Relaxed point defects in BaZn2O3 (Cmc21)

Each is one defect in a periodic cell, named by the atoms that it adds and removes. Nearby atoms may have rearranged, and its site needn't be the most stable one. Unless it was free, the lattice is the bulk crystal's, which may come from another functional.

O in place of one Zn atom (Ba12O37Zn23, charge -4), loosely relaxed in r2SCAN:
72
Lattice="10.5628 0 0 0 0 -11.1752 5.2814 9.0839 -5.5876" pbc="T T T"
O 13.69 8.428 -16.152
Zn 12.689 7.012 -15.284
O 10.751 7.309 -15.327
Ba 5.553 7.501 -15.289
Zn 8.882 6.655 -15.218
O 3.175 3.884 -13.496
O 13.007 6.716 -13.388
O 8.378 6.761 -13.322
O 7.615 3.634 -13.228
Ba 10.783 7.913 -12.751
O 10.721 4.543 -12.585
Zn 8.811 4.989 -12.466
O 5.356 7.474 -12.506
Ba 5.45 4.769 -12.362
Zn 12.639 5.028 -12.388
Zn 14.037 8.05 -12.424
Zn 7.253 8.035 -12.295
Ba 10.619 1.771 -11.945
O 2.76 2.909 -10.965
O 8.211 5.301 -10.634
O 13.138 5.656 -10.601
O 13.538 8.539 -10.582
O 6.527 2.098 -10.491
O 7.577 8.344 -10.374
O 10.561 7.435 -9.992
O 9.199 2.65 -9.872
O 0.817 0.822 -9.762
Zn 3.59 4.195 -9.753
Ba 10.752 4.597 -9.75
Zn 8.033 1.072 -9.703
Zn 7.367 3.752 -9.672
O 5.405 4.857 -9.669
Zn 8.652 6.927 -9.667
Zn 12.48 7.231 -9.665
Ba 5.205 7.446 -9.696
Ba 3.441 0.951 -9.568
O 3.06 3.717 -7.884
O 8.094 0.563 -7.777
O 8.479 6.638 -7.754
O 12.807 6.872 -7.773
O 7.562 3.709 -7.643
Ba 10.498 1.766 -7.536
O 2.3 0.721 -7.306
O 5.2 1.506 -6.968
O 10.732 4.455 -7.033
Ba 5.368 4.793 -6.964
Zn 12.567 5.09 -6.963
O 5.36 7.489 -6.998
Zn 7.271 8.006 -6.971
Zn 7.107 1.975 -6.864
Zn 14.039 8.098 -6.858
Zn 8.829 4.921 -6.803
Zn 3.365 2.158 -6.681
Ba 10.557 7.912 -6.673
O 8.049 7.914 -5.214
O 13.183 5.406 -5.143
O 7.367 2.196 -4.91
O 3.025 2.439 -4.796
O 8.712 4.912 -4.839
O 10.574 1.524 -4.413
Ba 5.196 1.006 -4.245
O 5.555 4.748 -4.232
Zn 1.852 1.022 -4.06
Ba 11.06 4.061 -4.108
Zn 3.735 4.167 -4.12
Zn 8.716 1.136 -4.013
Zn 7.288 3.895 -3.982
O 2.205 0.728 -2.138
O 8.377 0.757 -2.095
O 5.184 1.379 -1.755
Zn 3.412 2.14 -1.468
Zn 7.033 1.904 -1.195

O in place of one Zn atom (Ba12O37Zn23, charge -3, atomic moments summing to 0.9 μB), loosely relaxed in r2SCAN:
72
Lattice="10.5628 0 0 0 0 -11.1752 5.2814 9.0839 -5.5876" pbc="T T T"
O 13.669 8.403 -16.13
Zn 12.661 7.013 -15.259
O 10.713 7.341 -15.294
Ba 5.6 7.674 -15.252
Zn 8.808 6.76 -15.223
O 13.038 6.689 -13.376
O 8.319 6.682 -13.318
O 7.506 3.635 -13.21
O 10.68 4.569 -12.608
Ba 10.731 7.712 -12.629
O 5.366 7.553 -12.478
Ba 5.321 4.871 -12.438
Zn 8.736 4.941 -12.434
Zn 12.622 4.985 -12.434
Zn 7.292 8.071 -12.351
Zn 14.024 8.06 -12.41
Ba 10.612 1.809 -12.201
O 2.967 2.826 -10.915
O 13.103 5.597 -10.641
O 13.52 8.528 -10.559
O 8.305 5.223 -10.55
O 6.587 2.119 -10.425
O 7.669 8.374 -10.444
O 9.337 2.49 -9.961
O 11.064 1.11 -9.811
O 10.575 7.393 -9.841
Zn 8.089 1.048 -9.675
Zn 7.194 3.846 -9.651
Zn 3.606 4.215 -9.729
Ba 10.799 4.504 -9.745
O 5.423 4.924 -9.682
Ba 5.257 7.533 -9.673
Ba 4.084 0.997 -9.616
Zn 8.647 6.912 -9.634
Zn 12.514 7.17 -9.647
O 3.158 3.714 -7.849
O 12.92 6.804 -7.777
O 8.206 0.611 -7.748
O 7.525 3.665 -7.68
O 8.35 6.624 -7.729
O 2.359 0.663 -7.604
Ba 10.578 1.78 -7.383
O 5.231 1.32 -6.996
O 10.701 4.511 -7.036
Zn 12.596 5.036 -6.957
Zn 7.087 1.936 -6.852
Ba 5.381 4.907 -6.922
O 5.366 7.576 -6.945
Zn 7.286 8.066 -6.906
Zn 3.4 2.041 -6.776
Zn 8.763 4.895 -6.838
Ba 10.576 7.719 -6.757
Zn 14.023 8.119 -6.835
O 13.075 5.379 -5.109
O 8.024 8.146 -5.129
O 7.347 2.251 -4.902
O 3.053 2.407 -4.907
O 8.589 5.02 -4.878
O 10.566 1.52 -4.378
Ba 5.202 0.98 -4.212
Zn 3.676 4.14 -4.152
O 5.476 4.839 -4.18
Zn 1.884 1.051 -4.096
Ba 10.943 4.121 -4.147
Zn 8.669 1.141 -4.022
Zn 7.22 3.956 -3.973
O 3.091 3.782 -2.359
O 2.215 0.721 -2.197
O 8.354 0.773 -2.094
O 5.186 1.216 -1.646
Zn 3.439 2.071 -1.455
Zn 6.991 1.898 -1.169

O in place of one Zn atom (Ba12O37Zn23, charge +1, atomic moments summing to 0.9 μB), loosely relaxed in r2SCAN:
72
Lattice="10.5628 0 0 0 0 -11.1752 5.2814 9.0839 -5.5876" pbc="T T T"
O 13.817 8.357 -16.086
Zn 8.861 6.897 -15.28
Zn 12.649 7.019 -15.267
O 10.743 7.521 -15.328
Ba 5.648 7.624 -15.284
O 13.009 6.627 -13.388
O 8.35 6.785 -13.373
O 7.479 3.713 -13.307
O 10.608 4.411 -12.613
Ba 5.257 4.882 -12.571
Zn 12.51 4.949 -12.46
Zn 8.712 4.981 -12.487
O 5.332 7.545 -12.542
Ba 10.748 7.725 -12.541
Zn 7.216 8.016 -12.401
Zn 13.992 7.986 -12.43
O 2.79 2.754 -10.926
O 8.406 5.208 -10.556
O 12.854 5.514 -10.624
O 7.693 8.438 -10.591
O 13.626 8.454 -10.554
O 7.162 2.213 -10.459
Ba 4.529 1.105 -9.808
Zn 3.482 4.215 -9.786
O 5.33 4.816 -9.809
O 10.582 7.595 -9.759
Ba 10.762 4.236 -9.746
Zn 8.712 6.964 -9.729
Ba 5.325 7.463 -9.678
Zn 8.018 0.828 -9.558
Zn 7.132 4.005 -9.642
Zn 12.491 7.16 -9.646
O 10.817 1.414 -9.328
O 1.628 1.052 -9.082
O 3.099 3.781 -7.913
O 8.239 6.634 -7.851
O 12.948 6.779 -7.787
O 8.025 0.572 -7.688
O 7.539 3.634 -7.721
O 1.886 0.869 -7.621
O 5.054 1.309 -7.072
O 10.612 4.494 -7.077
Ba 5.32 5.004 -6.954
Zn 12.496 5.036 -6.974
Zn 6.877 1.979 -6.885
Zn 3.312 2.167 -6.883
Zn 8.695 4.983 -6.888
O 5.384 7.695 -6.943
Ba 10.564 7.731 -6.887
Zn 7.324 8.077 -6.943
Zn 13.999 8.086 -6.835
Ba 10.059 1.876 -6.717
O 8.082 8.286 -5.19
O 12.979 5.398 -5.13
O 7.388 2.241 -4.979
O 2.904 2.447 -5.026
O 8.494 5.175 -4.941
O 5.384 4.782 -4.252
Zn 1.841 1.069 -4.16
Zn 3.557 4.141 -4.205
Ba 5.101 1.144 -4.146
O 10.502 1.557 -4.101
Zn 7.194 3.988 -4.07
Ba 10.843 4.25 -4.094
Zn 8.552 1.056 -3.948
O 3.014 3.737 -2.386
O 2.301 0.696 -2.302
O 8.293 0.744 -2.054
O 5.187 1.348 -1.454
Zn 3.377 2.071 -1.462
Ba 10.646 1.664 -1.251
Zn 7.038 2.003 -1.237
